Relaxed structures: Pmc21 ScAlN2(010) [wurtzite (10-10)] on P4/nmm CaHCl(001)

5 cells of ScAlN2(010) on 6 of CaHCl(001), with [201] along [120]; the film is strained by +3.5% and +2.5% in the plane and −2.9% along its normal. The learned potential PET-MAD placed the film on the substrate, for up to three pairs of terminations. DFT then relaxed up to 6 Å on each side of the interface, with the rest of the substrate held and the rest of the film rigid, and the same atoms of each slab alone.

The interface (40 Al, 36 Ca, 36 Cl, 36 H, 80 N and 40 Sc atoms), relaxed in r2SCAN+rVV10:
268
Lattice="3.8077 7.6155 0 -7.6155 7.6155 0 0 0 56" pbc="T T F"
Cl -1.902 3.813 7.132
Cl 1.905 3.813 7.132
Cl -5.71 7.621 7.132
Cl -1.902 7.621 7.132
Cl 1.905 7.621 7.132
Cl -1.902 11.429 7.132
Ca 0.002 1.907 8.28
Ca -3.806 5.715 8.28
Ca 0.002 5.715 8.28
Ca -3.806 9.522 8.28
Ca 0.002 9.522 8.28
Ca -3.806 13.33 8.28
H -0.001 0.002 9.589
H -1.905 1.907 9.589
H -3.809 3.809 9.589
H -0.001 3.809 9.589
H -5.713 5.715 9.589
H -1.905 5.715 9.589
H 1.902 5.715 9.589
H -3.809 7.617 9.589
H -0.001 7.617 9.589
H -5.713 9.523 9.589
H -1.905 9.523 9.589
H -3.809 11.425 9.589
Ca -1.906 3.811 10.901
Ca 1.901 3.81 10.901
Ca -5.714 7.618 10.901
Ca -1.906 7.618 10.901
Ca 1.901 7.618 10.901
Ca -1.906 11.426 10.901
Cl 0 1.904 11.96
Cl -3.808 5.712 11.96
Cl 0 5.712 11.96
Cl -3.808 9.519 11.96
Cl 0 9.519 11.96
Cl -3.808 13.327 11.96
Cl -1.904 3.808 14.004
Cl 1.904 3.808 14.004
Cl -5.712 7.615 14.004
Cl -1.904 7.615 14.004
Cl 1.904 7.615 14.004
Cl -1.904 11.423 14.004
Ca 0 1.904 15.063
Ca -3.808 5.712 15.063
Ca 0 5.712 15.063
Ca -3.808 9.519 15.063
Ca 0 9.519 15.063
Ca -3.808 13.327 15.063
H 0 0 16.386
H -1.904 1.904 16.386
H -3.808 3.808 16.386
H 0 3.808 16.386
H -5.712 5.712 16.386
H -1.904 5.712 16.386
H 1.904 5.712 16.386
H -3.808 7.615 16.386
H 0 7.615 16.386
H -5.712 9.519 16.386
H -1.904 9.519 16.386
H -3.808 11.423 16.386
Ca -1.904 3.808 17.708
Ca 1.904 3.808 17.708
Ca -5.712 7.615 17.708
Ca -1.904 7.615 17.708
Ca 1.904 7.615 17.708
Ca -1.904 11.423 17.708
Cl 0 1.904 18.768
Cl -3.808 5.712 18.768
Cl 0 5.712 18.768
Cl -3.808 9.519 18.768
Cl 0 9.519 18.768
Cl -3.808 13.327 18.768
Cl -1.904 3.808 20.812
Cl 1.904 3.808 20.812
Cl -5.712 7.615 20.812
Cl -1.904 7.615 20.812
Cl 1.904 7.615 20.812
Cl -1.904 11.423 20.812
Ca -0.034 1.897 21.843
Ca -3.773 13.328 21.847
Ca -3.84 5.695 21.855
Ca -0.004 5.71 21.855
Ca -3.791 9.526 21.892
Ca 0.031 9.536 21.86
H -0.036 3.795 23.105
H -1.969 5.69 23.143
H 1.966 5.731 23.137
H -3.837 7.579 23.107
H 0.037 7.63 23.115
H -5.771 9.501 23.125
H -3.766 11.458 23.138
H -1.907 1.906 23.232
H -1.819 9.551 23.155
H -3.811 3.82 23.309
H -1.91 13.319 23.272
H -3.813 15.213 23.265
Ca 1.902 3.812 24.277
Ca -1.895 7.616 24.289
Ca 1.899 7.549 24.525
Ca -5.716 7.669 24.501
Ca -1.904 3.882 24.571
Ca -1.88 11.367 24.658
Cl -3.787 9.485 25.302
Cl -0.01 5.703 25.356
Cl -0.008 2.105 25.582
Cl -3.856 5.984 25.714
Cl 0.055 9.306 25.666
Cl -3.84 13.065 25.786
Sc -0.491 2.222 28.225
N -1.896 4.982 28.194
N 1.173 6.541 28.242
Sc -2.831 6.788 28.192
Sc 0.239 8.345 28.187
N -1.218 11.217 28.173
Sc -5.094 11.49 28.23
Sc -2.122 13.059 28.188
N -7.187 8.011 28.284
N -4.237 9.675 28.326
Al -3.235 3.81 28.965
Al -0.16 5.318 28.992
Al -2.46 9.948 28.992
N 0.702 3.608 29.132
Al 2.89 6.862 29.056
N -1.603 8.198 29.074
Al -5.463 8.413 29.058
N 1.452 9.702 29.102
N -4.612 6.684 29.153
N -3.863 12.776 29.199
N -3.486 4.369 30.774
N -0.449 5.911 30.776
N 2.593 7.447 30.83
N -2.701 10.467 30.817
Al 1.006 3.022 30.921
Al -4.325 6.053 30.91
Al -1.291 7.598 30.876
N -5.776 8.954 30.851
Al 1.751 9.126 30.903
Al -3.55 12.144 30.936
N -0.74 2.69 31.757
Sc -1.707 4.627 31.784
Sc 1.335 6.144 31.794
N -3.005 7.233 31.758
Sc -7.03 7.652 31.807
N 0.023 8.763 31.752
Sc -3.971 9.178 31.801
Sc -0.927 10.707 31.801
N -5.299 11.82 31.77
N -2.239 13.332 31.776
Sc -0.557 2.331 33.852
N -1.868 4.956 33.888
N 1.178 6.48 33.888
Sc -2.842 6.9 33.852
N -7.199 8.003 33.888
Sc 0.204 8.424 33.852
N -4.153 9.526 33.888
N -1.106 11.049 33.888
Sc -5.126 11.47 33.852
Sc -2.08 12.993 33.852
Al -3.189 3.785 34.761
Al -0.143 5.308 34.761
Al 2.903 6.831 34.761
Al -5.474 8.354 34.761
Al -2.428 9.877 34.761
N 0.701 3.623 34.871
N -4.63 6.669 34.871
N -1.584 8.192 34.871
N 1.463 9.715 34.871
N -3.868 12.761 34.871
N -3.488 4.385 36.513
N -0.442 5.908 36.513
N 2.604 7.431 36.513
N -5.773 8.954 36.513
N -2.726 10.477 36.513
Al 0.999 3.024 36.624
Al -4.332 6.07 36.624
Al -1.285 7.593 36.624
Al 1.761 9.116 36.624
Al -3.57 12.162 36.624
N -0.726 2.674 37.498
Sc -1.699 4.616 37.532
Sc 1.347 6.139 37.532
N -3.01 7.243 37.498
Sc -7.03 7.662 37.532
N 0.036 8.766 37.498
Sc -3.984 9.185 37.532
Sc -0.938 10.708 37.532
N -5.295 11.812 37.498
N -2.249 13.335 37.498
Sc -0.557 2.331 39.593
N -1.868 4.956 39.629
N 1.178 6.48 39.629
Sc -2.842 6.9 39.593
N -7.199 8.003 39.629
Sc 0.204 8.424 39.593
N -4.153 9.526 39.629
N -1.106 11.049 39.629
Sc -5.126 11.47 39.593
Sc -2.08 12.993 39.593
Al -3.189 3.785 40.502
Al -0.143 5.308 40.502
Al 2.903 6.831 40.502
Al -5.474 8.354 40.502
Al -2.428 9.877 40.502
N 0.701 3.623 40.612
N -4.63 6.669 40.612
N -1.584 8.192 40.612
N 1.463 9.715 40.612
N -3.868 12.761 40.612
N -3.488 4.385 42.254
N -0.442 5.908 42.254
N 2.604 7.431 42.254
N -5.773 8.954 42.254
N -2.726 10.477 42.254
Al 0.999 3.024 42.365
Al -4.332 6.07 42.365
Al -1.285 7.593 42.365
Al 1.761 9.116 42.365
Al -3.57 12.162 42.365
N -0.726 2.674 43.239
N -3.01 7.243 43.239
N 0.036 8.766 43.239
N -5.295 11.812 43.239
N -2.249 13.335 43.239
Sc -1.699 4.616 43.273
Sc 1.347 6.139 43.273
Sc -7.03 7.662 43.273
Sc -3.984 9.185 43.273
Sc -0.938 10.708 43.273
Sc -0.557 2.336 45.329
Sc -2.841 6.906 45.329
Sc 0.205 8.429 45.329
Sc -5.126 11.475 45.329
Sc -2.08 12.998 45.329
N -1.871 4.962 45.367
N 1.175 6.486 45.367
N -7.202 8.009 45.367
N -4.156 9.532 45.367
N -1.109 11.055 45.367
Al -3.191 3.793 46.206
Al -0.145 5.316 46.206
Al 2.901 6.839 46.206
Al -5.476 8.362 46.206
Al -2.43 9.885 46.206
N 0.695 3.639 46.312
N -4.636 6.685 46.312
N -1.589 8.208 46.312
N 1.457 9.731 46.312
N -3.874 12.777 46.312
N -3.496 4.403 47.983
N -0.45 5.926 47.983
N 2.596 7.449 47.983
N -5.781 8.972 47.983
N -2.735 10.495 47.983
Al 0.973 3.08 48.111
Al -4.358 6.127 48.111
Al -1.312 7.65 48.111
Al 1.734 9.173 48.111
Al -3.596 12.219 48.111
N -0.774 2.765 48.866
Sc -1.676 4.57 48.88
Sc 1.37 6.093 48.88
N -3.059 7.335 48.866
Sc -7.007 7.616 48.88
N -0.013 8.858 48.866
Sc -3.961 9.139 48.88
Sc -0.915 10.662 48.88
N -5.344 11.904 48.866
N -2.297 13.427 48.866

The strained slab of Pmc21 ScAlN2(010) [wurtzite (10-10)] alone (40 Al, 80 N and 40 Sc atoms), relaxed in r2SCAN+rVV10:
160
Lattice="3.8077 7.6155 0 -7.6155 7.6155 0 0 0 34.56" pbc="T T F"
Sc -0.527 2.28 6.931
Sc -2.812 6.849 6.931
Sc 0.235 8.372 6.931
Sc -5.096 11.418 6.931
Sc -2.05 12.941 6.931
N -1.908 5.043 6.974
N 1.138 6.566 6.974
N -7.239 8.089 6.974
N -4.193 9.612 6.974
N -1.147 11.135 6.974
Al -3.203 3.825 7.73
Al -0.157 5.348 7.73
Al 2.889 6.871 7.73
Al -5.488 8.394 7.73
Al -2.442 9.917 7.73
N 0.707 3.62 7.847
N -4.624 6.666 7.847
N -1.578 8.189 7.847
N 1.468 9.712 7.847
N -3.862 12.758 7.847
N -3.48 4.378 9.532
N -0.433 5.901 9.532
N 2.613 7.424 9.532
N -5.764 8.947 9.532
N -2.718 10.47 9.532
Al 1.011 3.012 9.63
Al -4.32 6.058 9.63
Al -1.274 7.581 9.63
Al 1.772 9.104 9.63
Al -3.558 12.15 9.63
N -0.721 2.668 10.478
Sc -1.691 4.609 10.516
Sc 1.355 6.132 10.516
N -3.006 7.238 10.478
Sc -7.022 7.655 10.516
N 0.04 8.761 10.478
Sc -3.976 9.178 10.516
Sc -0.93 10.701 10.516
N -5.291 11.807 10.478
N -2.244 13.33 10.478
Sc -0.549 2.322 12.57
N -1.86 4.947 12.605
N 1.187 6.471 12.605
Sc -2.833 6.891 12.57
N -7.19 7.994 12.605
Sc 0.213 8.414 12.57
N -4.144 9.517 12.605
N -1.098 11.04 12.605
Sc -5.118 11.461 12.57
Sc -2.072 12.984 12.57
Al -3.181 3.776 13.478
Al -0.135 5.299 13.478
Al 2.911 6.822 13.478
Al -5.466 8.345 13.478
Al -2.42 9.868 13.478
N 0.709 3.614 13.588
N -4.621 6.66 13.588
N -1.575 8.183 13.588
N 1.471 9.706 13.588
N -3.86 12.752 13.588
N -3.48 4.376 15.23
N -0.433 5.899 15.23
N 2.613 7.422 15.23
N -5.764 8.945 15.23
N -2.718 10.469 15.23
Al 1.008 3.015 15.341
Al -4.323 6.061 15.341
Al -1.277 7.584 15.341
Al 1.769 9.107 15.341
Al -3.562 12.153 15.341
N -0.717 2.664 16.215
Sc -1.691 4.607 16.25
Sc 1.355 6.13 16.25
N -3.002 7.234 16.215
Sc -7.022 7.653 16.25
N 0.044 8.757 16.215
Sc -3.976 9.176 16.25
Sc -0.93 10.699 16.25
N -5.287 11.803 16.215
N -2.241 13.326 16.215
Sc -0.549 2.322 18.311
N -1.86 4.947 18.346
N 1.187 6.471 18.346
Sc -2.833 6.891 18.311
N -7.19 7.994 18.346
Sc 0.213 8.414 18.311
N -4.144 9.517 18.346
N -1.098 11.04 18.346
Sc -5.118 11.461 18.311
Sc -2.072 12.984 18.311
Al -3.181 3.776 19.219
Al -0.135 5.299 19.219
Al 2.911 6.822 19.219
Al -5.466 8.345 19.219
Al -2.42 9.868 19.219
N 0.709 3.614 19.329
N -4.621 6.66 19.329
N -1.575 8.183 19.329
N 1.471 9.706 19.329
N -3.86 12.752 19.329
N -3.48 4.376 20.971
N -0.433 5.899 20.971
N 2.613 7.422 20.971
N -5.764 8.945 20.971
N -2.718 10.469 20.971
Al 1.008 3.015 21.082
Al -4.323 6.061 21.082
Al -1.277 7.584 21.082
Al 1.769 9.107 21.082
Al -3.562 12.153 21.082
N -0.717 2.664 21.956
Sc -1.691 4.607 21.991
Sc 1.355 6.13 21.991
N -3.002 7.234 21.956
Sc -7.022 7.653 21.991
N 0.044 8.757 21.956
Sc -3.976 9.176 21.991
Sc -0.93 10.699 21.991
N -5.287 11.803 21.956
N -2.241 13.326 21.956
Sc -0.548 2.327 24.047
Sc -2.833 6.897 24.047
Sc 0.213 8.42 24.047
Sc -5.118 11.466 24.047
Sc -2.072 12.989 24.047
N -1.863 4.953 24.084
N 1.183 6.476 24.084
N -7.194 8 24.084
N -4.147 9.523 24.084
N -1.101 11.046 24.084
Al -3.183 3.784 24.924
Al -0.137 5.307 24.924
Al 2.91 6.83 24.924
Al -5.467 8.353 24.924
Al -2.421 9.876 24.924
N 0.704 3.63 25.029
N -4.627 6.676 25.029
N -1.581 8.199 25.029
N 1.465 9.722 25.029
N -3.866 12.768 25.029
N -3.488 4.394 26.7
N -0.442 5.917 26.7
N 2.604 7.44 26.7
N -5.773 8.963 26.7
N -2.726 10.486 26.7
Al 0.981 3.071 26.828
Al -4.35 6.117 26.828
Al -1.303 7.641 26.828
Al 1.743 9.164 26.828
Al -3.588 12.21 26.828
N -0.766 2.756 27.584
Sc -1.668 4.561 27.597
Sc 1.378 6.084 27.597
N -3.051 7.326 27.584
Sc -6.999 7.607 27.597
N -0.004 8.849 27.584
Sc -3.953 9.13 27.597
Sc -0.907 10.653 27.597
N -5.335 11.895 27.584
N -2.289 13.418 27.584
